Relaxed surfaces of SrTh2H6 (P-3m1)

Miller indices refer to the conventional cell with roughly a = 3.9 Å, c = 19.1 Å. A slab's termination, or an adsorbate's site, needn't be the most stable one. Unless it was free, the lattice is the bulk crystal's, which may come from another functional.

A (0001) slab (12 H, 2 Sr and 4 Th atoms), relaxed in r2SCAN:
18
Lattice="3.9018 0 0 -1.9509 3.3791 0 0 0 33.7077" pbc="T T F"
H 1.951 1.126 7.801
Sr 0 2.253 8.756
H 0 0 9.785
H 0 2.253 11.307
Th 0 0 12.057
H 1.951 1.126 12.862
H 0 0 14.49
Th 1.951 1.126 15.263
H 0 2.253 16.041
H 1.951 1.126 17.667
Th 0 2.253 18.445
H 0 0 19.217
H 0 2.253 20.845
Th 0 0 21.65
H 1.951 1.126 22.401
H 0 0 23.922
Sr 1.951 1.126 24.951
H 0 2.253 25.907
